Relaxed crystal structures

Zn3In2O6 (P1), relaxed in r2SCAN:
{"group": "P1", "cell": {"a": 5.815, "b": 6.728, "c": 14.292, "alpha": 83.14, "beta": 85.94, "gamma": 89.96}, "sites": [["Zn", "1a", 0, 0, 0], ["Zn", "1a", 0, 0.5074, 0.0097], ["Zn", "1a", 0.2405, 0.366, 0.5783], ["Zn", "1a", 0.2418, 0.8645, 0.5753], ["Zn", "1a", 0.2988, 0.4602, 0.1977], ["Zn", "1a", 0.3011, 0.9633, 0.193], ["Zn", "1a", 0.4368, 0.6508, 0.3995], ["Zn", "1a", 0.4968, 0.758, 0.0076], ["Zn", "1a", 0.7368, 0.6126, 0.5806], ["Zn", "1a", 0.7387, 0.1156, 0.5758], ["Zn", "1a", 0.8066, 0.2059, 0.191], ["Zn", "1a", 0.939, 0.4152, 0.403], ["In", "1a", 0.3698, 0.0584, 0.7871], ["In", "1a", 0.3663, 0.5636, 0.791], ["In", "1a", 0.4384, 0.1762, 0.3792], ["In", "1a", 0.4996, 0.2548, 0.0094], ["In", "1a", 0.797, 0.7023, 0.1963], ["In", "1a", 0.8677, 0.8093, 0.7921], ["In", "1a", 0.8731, 0.3114, 0.788], ["In", "1a", 0.9386, 0.9044, 0.3837], ["O", "1a", 0.0244, 0.0425, 0.8622], ["O", "1a", 0.022, 0.5398, 0.8671], ["O", "1a", 0.2131, 0.8288, 0.7144], ["O", "1a", 0.2191, 0.3304, 0.7166], ["O", "1a", 0.2601, 0.4367, 0.3605], ["O", "1a", 0.291, 0.9052, 0.3694], ["O", "1a", 0.3144, 0.9924, 0.0445], ["O", "1a", 0.3264, 0.5044, 0.041], ["O", "1a", 0.4113, 0.1281, 0.5343], ["O", "1a", 0.415, 0.6226, 0.5405], ["O", "1a", 0.4499, 0.7112, 0.1987], ["O", "1a", 0.4694, 0.205, 0.2143], ["O", "1a", 0.5206, 0.7943, 0.866], ["O", "1a", 0.5248, 0.29, 0.8626], ["O", "1a", 0.714, 0.5799, 0.7184], ["O", "1a", 0.7157, 0.0783, 0.7147], ["O", "1a", 0.7637, 0.6506, 0.3582], ["O", "1a", 0.7893, 0.181, 0.37], ["O", "1a", 0.8251, 0.751, 0.0414], ["O", "1a", 0.8387, 0.2378, 0.0424], ["O", "1a", 0.9129, 0.3756, 0.5431], ["O", "1a", 0.9108, 0.8715, 0.5357], ["O", "1a", 0.9681, 0.9569, 0.2243], ["O", "1a", 0.9742, 0.446, 0.1916]]}

Cd3(BO3)2 (Pnnm), relaxed in r2SCAN:
{"group": "Pnnm", "cell": {"a": 4.789, "b": 5.994, "c": 9.033}, "sites": [["Cd", "2a", 0, 0, 0], ["Cd", "4f", 0, 0.5, 0.1886], ["B", "4g", 0.4655, 0.2594, 0], ["O", "4g", 0.2576, 0.6803, 0], ["O", "8h", 0.1793, 0.7179, 0.3692]]}

Cd3Al2Se6 (R3), relaxed in r2SCAN:
{"group": "R3", "cell": {"a": 7.265, "c": 20.027}, "sites": [["Cd", "9b", 0.0056, 0.3064, 0], ["Al", "3a", 0, 0, 0.1694], ["Al", "3a", 0, 0, 0.5045], ["Se", "3a", 0, 0, 0.2886], ["Se", "3a", 0, 0, 0.6252], ["Se", "3a", 0, 0, 0.9351], ["Se", "9b", 0.0362, 0.3336, 0.1323]]}

Zn3Ga2Te6 (C2), relaxed in r2SCAN:
{"group": "C2", "cell": {"a": 13.584, "b": 6.023, "c": 8.525, "beta": 109.09}, "sites": [["Zn", "2a", 0, 0, 0], ["Zn", "4c", 0.1615, 0.5318, 0.8243], ["Ga", "4c", 0.1654, 0.5393, 0.3368], ["Te", "4c", 0.0011, 0.7935, 0.2696], ["Te", "4c", 0.1576, 0.2637, 0.5758], ["Te", "4c", 0.1665, 0.2782, 0.0829]]}

Zn3(BO3)2 (C2/c), relaxed in r2SCAN:
{"group": "C2/c", "cell": {"a": 23.779, "b": 5.034, "c": 8.407, "beta": 103.23}, "sites": [["Zn", "8f", 0.0499, 0.1754, 0.1771], ["Zn", "8f", 0.1271, 0.3166, 0.8795], ["Zn", "8f", 0.2091, 0.3081, 0.211], ["B", "8f", 0.0654, 0.3231, 0.538], ["B", "8f", 0.1871, 0.1851, 0.5196], ["O", "8f", 0.0364, 0.1977, 0.3994], ["O", "8f", 0.0805, 0.1812, 0.6812], ["O", "8f", 0.0811, 0.4131, 0.0404], ["O", "8f", 0.1629, 0.3244, 0.3788], ["O", "8f", 0.1843, 0.0876, 0.0199], ["O", "8f", 0.2153, 0.3154, 0.6596]]}

Zn3Al2Se6 (R3), relaxed in r2SCAN:
{"group": "R3", "cell": {"a": 6.871, "c": 19.322}, "sites": [["Zn", "9b", 0.0058, 0.3153, 0], ["Al", "3a", 0, 0, 0.1646], ["Al", "3a", 0, 0, 0.501], ["Se", "3a", 0, 0, 0.29], ["Se", "3a", 0, 0, 0.6267], ["Se", "3a", 0, 0, 0.9476], ["Se", "9b", 0.0031, 0.3348, 0.1273]]}

Cd3Ga2Se6 (R3), relaxed in r2SCAN:
{"group": "R3", "cell": {"a": 7.261, "c": 20.088}, "sites": [["Cd", "9b", 0.0062, 0.3065, 0], ["Ga", "3a", 0, 0, 0.169], ["Ga", "3a", 0, 0, 0.5041], ["Se", "3a", 0, 0, 0.2889], ["Se", "3a", 0, 0, 0.6255], ["Se", "3a", 0, 0, 0.9354], ["Se", "9b", 0.0268, 0.3334, 0.1321]]}

Cd3In2Se6 (R3), relaxed in r2SCAN:
{"group": "R3", "cell": {"a": 7.383, "c": 20.659}, "sites": [["Cd", "9b", 0.0029, 0.3088, 0], ["In", "3a", 0, 0, 0.166], ["In", "3a", 0, 0, 0.4998], ["Se", "3a", 0, 0, 0.2926], ["Se", "3a", 0, 0, 0.6267], ["Se", "3a", 0, 0, 0.9414], ["Se", "9b", 0.0096, 0.3433, 0.4619]]}

Zn3In2Te6 (R3), relaxed in r2SCAN:
{"group": "R3", "cell": {"a": 7.548, "c": 21.58}, "sites": [["Zn", "9b", 0.0037, 0.3151, 0], ["In", "3a", 0, 0, 0.1633], ["In", "3a", 0, 0, 0.4972], ["Te", "3a", 0, 0, 0.2952], ["Te", "3a", 0, 0, 0.6283], ["Te", "3a", 0, 0, 0.9504], ["Te", "9b", -0.0001, 0.2996, 0.789]]}

Hg3In2Te6 (C2), relaxed in r2SCAN:
{"group": "C2", "cell": {"a": 14.436, "b": 6.364, "c": 9.057, "beta": 109.09}, "sites": [["Hg", "2a", 0, 0, 0], ["Hg", "4c", 0.1628, 0.4137, 0.8167], ["In", "4c", 0.1659, 0.4258, 0.3369], ["Te", "4c", 0.0049, 0.1535, 0.2863], ["Te", "4c", 0.1542, 0.706, 0.5733], ["Te", "4c", 0.1611, 0.6765, 0.0767]]}
